Relaxed structures: P3m1 CuScS2(11-20) on P63/mmc BN(0001)

2 cells of CuScS2(11-20) on 15 of BN(0001), with [1-101] along [7-5-20]; the film is strained by +4.6% and +0.8% in the plane and −1.6% along its normal. The learned potential PET-MAD placed the film on the substrate, for up to three pairs of terminations. DFT then relaxed up to 6 Å on each side of the interface, with the rest of the substrate held and the rest of the film rigid, and the same atoms of each slab alone.

The interface (90 B, 24 Cu, 90 N, 48 S and 24 Sc atoms), relaxed in r2SCAN+rVV10:
276
Lattice="-2.5023 8.6682 0 -8.758 -2.1671 0 0 0 53.76" pbc="T T F"
N -7.49 -1.444 6.885
B -8.741 -0.722 6.885
B -6.239 -0.722 6.885
B -3.737 -0.722 6.885
N -8.741 0.723 6.885
N -6.239 0.723 6.885
N -3.737 0.723 6.885
N -1.235 0.723 6.885
B -7.49 1.445 6.885
B -4.988 1.445 6.885
B -2.486 1.445 6.885
N -9.993 2.89 6.885
N -7.49 2.89 6.885
N -4.988 2.89 6.885
N -2.486 2.89 6.885
B -8.741 3.612 6.885
B -6.239 3.612 6.885
B -3.737 3.612 6.885
B -1.234 3.612 6.885
N -8.741 5.057 6.885
N -6.239 5.057 6.885
N -3.737 5.057 6.885
B -9.992 5.779 6.885
B -7.49 5.779 6.885
B -4.988 5.779 6.885
B -2.486 5.779 6.885
N -7.49 7.224 6.885
N -4.988 7.224 6.885
N -2.486 7.224 6.885
B -3.737 7.946 6.885
B -7.516 -1.454 10.208
N -8.768 -0.732 10.208
N -6.265 -0.732 10.208
N -3.763 -0.732 10.208
B -8.768 0.713 10.208
B -6.265 0.713 10.208
B -3.763 0.713 10.208
B -1.261 0.713 10.208
N -7.517 1.436 10.208
N -5.014 1.436 10.208
N -2.512 1.436 10.208
B -10.019 2.88 10.208
B -7.516 2.88 10.208
B -5.014 2.88 10.208
B -2.512 2.88 10.208
N -8.768 3.603 10.208
N -6.265 3.603 10.208
N -3.763 3.603 10.208
N -1.261 3.603 10.208
B -8.768 5.047 10.208
B -6.265 5.047 10.208
B -3.763 5.047 10.208
N -10.019 5.77 10.208
N -7.517 5.77 10.208
N -5.014 5.77 10.208
N -2.512 5.77 10.208
B -7.516 7.214 10.208
B -5.014 7.214 10.208
B -2.512 7.214 10.208
N -3.763 7.937 10.208
N -7.507 -1.445 13.577
B -8.758 -0.722 13.577
B -6.256 -0.722 13.577
B -3.753 -0.722 13.577
N -8.758 0.722 13.577
N -6.256 0.722 13.577
N -3.753 0.722 13.577
N -1.251 0.722 13.577
B -7.507 1.445 13.577
B -5.005 1.445 13.577
B -2.502 1.445 13.577
N -10.009 2.889 13.577
N -7.507 2.889 13.577
N -5.005 2.889 13.577
N -2.502 2.889 13.577
B -8.758 3.612 13.577
B -6.256 3.612 13.577
B -3.753 3.612 13.577
B -1.251 3.612 13.577
N -8.758 5.056 13.577
N -6.256 5.056 13.577
N -3.753 5.056 13.577
B -10.009 5.779 13.577
B -7.507 5.779 13.577
B -5.005 5.779 13.577
B -2.502 5.779 13.577
N -7.507 7.223 13.577
N -5.005 7.223 13.577
N -2.502 7.223 13.577
B -3.753 7.946 13.577
B -7.507 -1.445 16.812
N -8.758 -0.722 16.812
N -6.256 -0.722 16.812
N -3.753 -0.722 16.812
B -8.758 0.722 16.812
B -6.256 0.722 16.812
B -3.753 0.722 16.812
B -1.251 0.722 16.812
N -7.507 1.445 16.812
N -5.005 1.445 16.812
N -2.502 1.445 16.812
B -10.009 2.889 16.812
B -7.507 2.889 16.812
B -5.005 2.889 16.812
B -2.502 2.889 16.812
N -8.758 3.612 16.812
N -6.256 3.612 16.812
N -3.753 3.612 16.812
N -1.251 3.612 16.812
B -8.758 5.056 16.812
B -6.256 5.056 16.812
B -3.753 5.056 16.812
N -10.009 5.779 16.812
N -7.507 5.779 16.812
N -5.005 5.779 16.812
N -2.502 5.779 16.812
B -7.507 7.223 16.812
B -5.005 7.223 16.812
B -2.502 7.223 16.812
N -3.753 7.946 16.812
N -3.731 0.731 20.148
B -2.48 1.455 20.149
N -4.982 2.898 20.15
N -2.478 2.899 20.148
B -3.73 3.621 20.148
B -2.48 5.788 20.149
N -7.484 -1.436 20.155
B -8.734 -0.712 20.155
B -6.232 -0.714 20.154
B -3.73 -0.713 20.152
N -8.733 0.733 20.156
N -6.234 0.732 20.156
N -1.227 0.732 20.153
B -7.483 1.455 20.155
B -4.981 1.453 20.153
N -9.986 2.898 20.151
N -7.484 2.899 20.16
B -8.736 3.621 20.155
B -6.232 3.621 20.155
B -1.227 3.62 20.153
N -8.736 5.065 20.153
N -6.232 5.066 20.154
N -3.731 5.066 20.15
B -9.987 5.787 20.152
B -7.484 5.787 20.155
B -4.981 5.788 20.152
N -7.483 7.232 20.153
N -4.981 7.233 20.154
N -2.48 7.232 20.15
B -3.731 7.955 20.151
N -3.717 -0.701 23.431
B -3.72 0.743 23.426
N -4.973 1.463 23.396
N -2.466 1.462 23.448
B -2.461 2.907 23.432
N -3.715 3.628 23.437
N -1.21 3.631 23.417
N -9.97 5.8 23.432
N -7.47 5.798 23.437
N -2.464 5.796 23.427
B -7.469 -1.428 23.498
N -8.72 -0.703 23.527
N -6.217 -0.703 23.51
B -8.731 0.739 23.547
B -6.209 0.739 23.533
B -1.217 0.744 23.501
B -9.971 2.907 23.455
B -4.967 2.906 23.462
N -8.719 3.631 23.5
N -6.219 3.631 23.516
B -8.72 5.078 23.46
B -6.224 5.076 23.488
B -3.712 5.072 23.451
N -4.966 5.797 23.506
B -7.467 7.241 23.462
B -4.972 7.245 23.47
B -2.458 7.241 23.47
N -3.717 7.963 23.526
B -7.47 2.917 23.561
N -7.469 1.463 23.688
S -4.945 1.645 26.638
S -1.167 3.355 26.637
S -10.574 4.897 26.639
S -6.782 6.627 26.637
Sc -7.401 1.419 26.846
Sc -4.267 6.857 26.91
Cu -3.341 3.098 27.188
Cu -8.952 6.332 27.201
Sc -4.559 -0.137 28.348
Sc -10.184 3.103 28.34
S -7.214 -0.508 28.437
Cu -0.806 1.976 28.419
Cu -6.453 5.215 28.4
S -1.98 0 28.514
S -7.61 3.233 28.473
S -4.093 4.906 28.451
Sc -7.35 1.437 30.345
S -4.795 1.576 30.312
S -1.259 3.331 30.316
Cu -3.595 3.526 30.315
S -10.423 4.821 30.307
S -6.891 6.58 30.314
Cu -9.227 6.774 30.311
Sc -4.221 6.85 30.361
S -7.216 -0.469 32.124
Sc -4.526 -0.175 32.124
S -1.955 -0.051 32.122
Cu -0.796 1.932 32.124
Sc -10.156 3.076 32.124
S -7.586 3.199 32.122
S -4.088 4.948 32.124
Cu -6.426 5.183 32.124
Sc -7.341 1.451 33.958
S -4.771 1.574 33.955
S -1.273 3.323 33.957
Cu -3.611 3.558 33.957
S -10.401 4.825 33.955
S -6.903 6.573 33.957
Cu -9.241 6.808 33.957
Sc -4.213 6.868 33.958
S -7.216 -0.469 35.791
Sc -4.526 -0.175 35.791
S -1.955 -0.051 35.788
Cu -0.796 1.932 35.791
Sc -10.156 3.076 35.791
S -7.586 3.199 35.788
S -4.088 4.948 35.791
Cu -6.426 5.183 35.791
Sc -7.341 1.451 37.624
S -4.771 1.574 37.622
S -1.273 3.323 37.624
Cu -3.611 3.558 37.624
S -10.401 4.825 37.622
S -6.903 6.573 37.624
Cu -9.241 6.808 37.624
Sc -4.213 6.868 37.624
S -7.216 -0.469 39.457
Sc -4.526 -0.175 39.457
S -1.955 -0.051 39.455
Cu -0.796 1.932 39.457
Sc -10.156 3.076 39.457
S -7.586 3.199 39.455
S -4.088 4.948 39.457
Cu -6.426 5.183 39.457
Sc -7.341 1.451 41.29
S -4.771 1.574 41.288
S -1.273 3.323 41.29
Cu -3.611 3.558 41.29
S -10.401 4.825 41.288
S -6.903 6.573 41.29
Cu -9.241 6.808 41.29
Sc -4.213 6.868 41.29
S -7.202 -0.459 43.097
Sc -4.533 -0.176 43.055
S -1.982 -0.063 43.117
Cu -0.784 1.882 43.106
Sc -10.163 3.075 43.055
S -7.612 3.187 43.117
S -4.074 4.958 43.097
Cu -6.415 5.132 43.106
S -4.803 1.638 44.892
S -10.433 4.889 44.892
S -1.269 3.264 44.97
Cu -3.638 3.624 45.003
S -6.899 6.514 44.97
Cu -9.268 6.875 45.003
Sc -7.367 1.486 45.115
Sc -4.239 6.903 45.115
Cu -0.523 1.433 46.229
Cu -6.153 4.684 46.229
Sc -4.567 -0.184 46.478
Sc -10.198 3.067 46.478
S -7.076 -0.426 46.815
S -3.948 4.992 46.815
S -2.138 0.002 46.855
S -7.769 3.253 46.855

The strained slab of P3m1 CuScS2(11-20) alone (24 Cu, 48 S and 24 Sc atoms), relaxed in r2SCAN+rVV10:
96
Lattice="-2.5023 8.6682 0 -8.758 -2.1671 0 0 0 33.6" pbc="T T F"
S -4.947 1.646 6.673
S -1.131 3.376 6.689
S -10.577 4.896 6.674
S -6.76 6.627 6.688
Sc -7.386 1.437 7.03
Sc -4.257 6.855 7.03
Cu -3.306 3.063 7.272
Cu -8.934 6.311 7.273
Sc -4.55 -0.129 8.404
Sc -10.18 3.12 8.405
S -7.202 -0.525 8.54
Cu -0.809 1.993 8.485
S -4.074 4.893 8.54
Cu -6.441 5.244 8.484
S -1.973 0.01 8.613
S -7.604 3.26 8.613
S -4.789 1.568 10.392
S -1.252 3.33 10.4
Cu -3.589 3.517 10.405
S -10.419 4.818 10.392
S -6.881 6.581 10.4
Cu -9.219 6.767 10.405
Sc -7.346 1.43 10.456
Sc -4.218 6.848 10.456
S -7.209 -0.471 12.216
Sc -4.519 -0.176 12.216
S -1.949 -0.053 12.213
Cu -0.789 1.931 12.216
Sc -10.149 3.075 12.216
S -7.579 3.198 12.213
S -4.081 4.947 12.216
Cu -6.419 5.181 12.216
Sc -7.334 1.449 14.049
S -4.764 1.573 14.046
S -1.266 3.321 14.049
Cu -3.604 3.556 14.049
S -10.394 4.823 14.046
S -6.896 6.572 14.049
Cu -9.234 6.807 14.049
Sc -4.206 6.867 14.049
S -7.209 -0.471 15.882
Sc -4.519 -0.176 15.882
S -1.949 -0.053 15.88
Cu -0.789 1.931 15.882
Sc -10.149 3.075 15.882
S -7.579 3.198 15.88
S -4.081 4.947 15.882
Cu -6.419 5.181 15.882
Sc -7.334 1.449 17.715
S -4.764 1.573 17.713
S -1.266 3.321 17.715
Cu -3.604 3.556 17.715
S -10.394 4.823 17.713
S -6.896 6.572 17.715
Cu -9.234 6.807 17.715
Sc -4.206 6.867 17.715
S -7.209 -0.471 19.548
Sc -4.519 -0.176 19.548
S -1.949 -0.053 19.546
Cu -0.789 1.931 19.548
Sc -10.149 3.075 19.548
S -7.579 3.198 19.546
S -4.081 4.947 19.548
Cu -6.419 5.181 19.548
Sc -7.334 1.449 21.382
S -4.764 1.573 21.379
S -1.266 3.321 21.381
Cu -3.604 3.556 21.381
S -10.394 4.823 21.379
S -6.896 6.572 21.381
Cu -9.234 6.807 21.381
Sc -4.206 6.867 21.382
Sc -4.526 -0.177 23.146
Sc -10.156 3.073 23.146
S -7.195 -0.461 23.188
S -1.976 -0.065 23.208
Cu -0.778 1.88 23.197
S -7.606 3.186 23.208
S -4.067 4.957 23.188
Cu -6.408 5.131 23.197
S -4.796 1.637 24.983
S -10.426 4.888 24.983
S -1.262 3.262 25.062
Cu -3.631 3.623 25.094
S -6.892 6.513 25.062
Cu -9.262 6.874 25.094
Sc -7.36 1.484 25.206
Sc -4.232 6.902 25.206
Cu -0.516 1.432 26.321
Cu -6.146 4.682 26.321
Sc -4.561 -0.185 26.57
Sc -10.191 3.065 26.57
S -7.069 -0.427 26.906
S -2.132 0.001 26.946
S -7.762 3.252 26.946
S -3.942 4.991 26.906
